Relaxed structures: R-3m CdCN2(01-12) on I-4 ZnGa2S4(100)

3 cells of CdCN2(01-12) on 1 of ZnGa2S4(100), with [01-1-1] along [010]; the film is strained by +0.1% and −2.5% in the plane and +1.6% along its normal. The learned potential PET-MAD placed the film on the substrate, for up to three pairs of terminations. DFT then relaxed up to 6 Å on each side of the interface, with the rest of the substrate held and the rest of the film rigid, and the same atoms of each slab alone.

The interface (21 C, 21 Cd, 14 Ga, 42 N, 28 S and 7 Zn atoms), relaxed in r2SCAN+rVV10:
133
Lattice="5.2788 0 0 0 10.3367 0 0 0 53.76" pbc="T T F"
S 1.373 1.212 7.356
S 3.924 3.956 7.469
Ga 2.604 2.518 8.597
Zn 0.304 0.399 9.08
Ga 4.95 4.748 9.192
S 3.95 6.545 10.109
S 3.9 1.396 10.216
S 1.371 3.785 10.201
S 1.383 8.983 10.153
Zn 2.616 5.214 11.535
Ga 0.016 7.769 11.509
Ga 2.666 10.332 11.5
S 1.312 1.339 12.773
S 4.01 3.832 12.812
S 3.907 8.981 12.846
S 1.33 6.544 12.908
Zn 0 0 14.151
Ga 2.639 2.584 14.151
Ga 0 5.168 14.151
S 3.942 6.524 15.411
S 3.976 1.356 15.531
S 1.26 3.813 15.488
S 1.38 8.981 15.454
Ga 2.639 0 16.791
Zn 2.639 5.168 16.791
Ga 0 7.753 16.791
S 1.302 1.356 18.05
S 4.019 3.813 18.093
S 3.899 8.981 18.128
S 1.337 6.524 18.17
Zn 0 0 19.43
Ga 2.639 2.584 19.43
Ga 0 5.168 19.43
S 3.945 6.548 20.667
S 1.376 8.978 20.726
S 3.967 1.338 20.811
S 1.262 3.828 20.77
Zn 2.659 5.217 22.041
Ga 5.268 7.768 22.062
Ga 2.619 10.321 22.081
S 1.38 1.36 23.381
S 3.881 3.78 23.377
S 3.894 8.965 23.431
S 1.326 6.555 23.46
Ga 0.322 4.742 24.341
Zn 4.999 0.345 24.526
Ga 2.641 2.512 25.004
S 1.303 3.938 26.081
S 3.949 1.249 26.231
N 1.57 9.411 28.469
N 1.56 6.002 28.63
N 1.605 2.52 28.677
Cd 3.037 0.794 28.948
C 0.433 9.412 28.906
C 0.445 2.542 29.047
C 0.396 5.998 28.977
Cd 2.989 4.263 29.075
Cd 2.979 7.726 29.053
N 4.486 5.992 29.338
N 4.546 2.563 29.424
N 4.553 9.417 29.351
N 2.784 0.794 31.324
N 2.782 4.271 31.4
N 2.785 7.724 31.373
C 1.662 0.805 31.814
Cd 4.289 2.528 31.787
Cd 4.291 5.992 31.783
C 1.651 7.715 31.836
Cd 4.313 9.445 31.77
C 1.645 4.273 31.854
N 0.533 0.818 32.3
N 0.503 4.273 32.305
N 0.513 7.707 32.296
N 3.933 2.499 34.125
N 3.933 5.945 34.125
N 3.933 9.39 34.125
Cd 0.19 0.854 34.651
C 2.827 2.575 34.651
Cd 0.19 4.3 34.651
C 2.827 6.02 34.651
Cd 0.19 7.745 34.651
C 2.827 9.466 34.651
N 1.72 2.647 35.177
N 1.72 6.093 35.177
N 1.72 9.538 35.177
N 5.118 0.776 36.99
N 5.118 4.222 36.99
N 5.118 7.667 36.99
C 4.012 0.852 37.517
Cd 1.375 2.577 37.517
C 4.012 4.298 37.517
Cd 1.375 6.022 37.517
C 4.012 7.743 37.517
Cd 1.375 9.468 37.517
N 2.905 0.924 38.043
N 2.905 4.37 38.043
N 2.905 7.815 38.043
N 1.024 2.499 39.856
N 1.024 5.945 39.856
N 1.024 9.39 39.856
Cd 2.56 0.854 40.382
C 5.197 2.575 40.382
Cd 2.56 4.3 40.382
C 5.197 6.02 40.382
Cd 2.56 7.745 40.382
C 5.197 9.466 40.382
N 4.09 2.647 40.908
N 4.09 6.093 40.908
N 4.09 9.538 40.908
N 2.246 0.879 42.739
N 2.246 4.324 42.739
N 2.246 7.77 42.739
C 1.103 0.881 43.184
C 1.103 4.327 43.184
C 1.103 7.772 43.184
Cd 3.734 2.602 43.259
Cd 3.734 6.048 43.259
Cd 3.734 9.493 43.259
N 5.245 0.882 43.633
N 5.245 4.328 43.633
N 5.245 7.774 43.633
N 3.552 2.606 45.702
N 3.552 6.052 45.702
N 3.552 9.497 45.702
Cd 5.077 0.883 45.984
Cd 5.077 4.329 45.984
Cd 5.077 7.774 45.984
C 2.369 2.605 46.074
C 2.369 6.05 46.074
C 2.369 9.496 46.074
N 1.206 2.604 46.425
N 1.206 6.05 46.425
N 1.206 9.495 46.425

The strained slab of R-3m CdCN2(01-12) alone (21 C, 21 Cd and 42 N atoms), relaxed in r2SCAN+rVV10:
84
Lattice="5.2788 0 0 0 10.3367 0 0 0 32" pbc="T T F"
N 1.553 2.539 7.067
N 1.553 5.985 7.067
N 1.553 9.431 7.067
C 0.395 2.54 7.441
C 0.395 5.985 7.441
C 0.395 9.431 7.441
Cd 2.961 0.817 7.532
Cd 2.961 4.263 7.532
Cd 2.961 7.708 7.532
N 4.496 2.54 7.831
N 4.496 5.986 7.831
N 4.496 9.431 7.831
N 2.78 0.815 9.86
N 2.78 4.261 9.86
N 2.78 7.706 9.86
C 1.645 0.816 10.321
Cd 4.291 2.54 10.263
C 1.645 4.261 10.321
Cd 4.291 5.986 10.263
C 1.645 7.707 10.321
Cd 4.291 9.431 10.263
N 0.506 0.818 10.778
N 0.507 4.263 10.778
N 0.506 7.709 10.778
N 3.935 2.494 12.608
N 3.935 5.94 12.608
N 3.935 9.385 12.608
Cd 0.193 0.849 13.134
C 2.829 2.57 13.134
Cd 0.193 4.295 13.134
C 2.829 6.015 13.134
Cd 0.193 7.74 13.134
C 2.829 9.461 13.134
N 1.723 2.642 13.661
N 1.723 6.088 13.661
N 1.723 9.533 13.661
N 5.12 0.771 15.474
N 5.12 4.217 15.474
N 5.12 7.662 15.474
C 4.014 0.847 16
Cd 1.377 2.572 16
C 4.014 4.293 16
Cd 1.377 6.017 16
C 4.014 7.738 16
Cd 1.377 9.463 16
N 2.908 0.919 16.526
N 2.908 4.365 16.526
N 2.908 7.81 16.526
N 1.027 2.494 18.339
N 1.027 5.94 18.339
N 1.027 9.385 18.339
Cd 2.562 0.849 18.865
C 5.199 2.57 18.865
Cd 2.562 4.295 18.865
C 5.199 6.015 18.865
Cd 2.562 7.74 18.865
C 5.199 9.461 18.865
N 4.093 2.642 19.392
N 4.093 6.088 19.392
N 4.093 9.533 19.392
N 2.248 0.874 21.222
N 2.248 4.319 21.222
N 2.248 7.765 21.222
C 1.106 0.876 21.667
Cd 3.736 2.597 21.742
C 1.106 4.322 21.667
Cd 3.736 6.043 21.742
C 1.106 7.767 21.667
Cd 3.736 9.489 21.742
N 5.248 0.877 22.116
N 5.248 4.323 22.116
N 5.248 7.769 22.116
N 3.554 2.601 24.185
N 3.554 6.047 24.185
N 3.554 9.492 24.185
Cd 5.08 0.878 24.467
Cd 5.08 4.324 24.467
Cd 5.08 7.769 24.467
C 2.371 2.6 24.557
C 2.371 6.045 24.557
C 2.371 9.491 24.557
N 1.208 2.599 24.908
N 1.208 6.045 24.908
N 1.208 9.49 24.908
